Relaxed crystal structures

Cs2SiSe4 (C2/m), relaxed in PBE:
{"group": "C2/m", "cell": {"a": 15.547, "b": 7.81, "c": 10.429, "beta": 121.78}, "sites": [["Cs", "4i", 0.0964, 0, 0.36], ["Cs", "4i", 0.3406, 0, 0.206], ["Si", "4i", 0.3471, 0, 0.7975], ["Se", "4i", 0.1923, 0, 0.7653], ["Se", "4i", 0.3774, 0, 0.6118], ["Se", "8j", 0.0891, 0.2605, 0.0434]]}
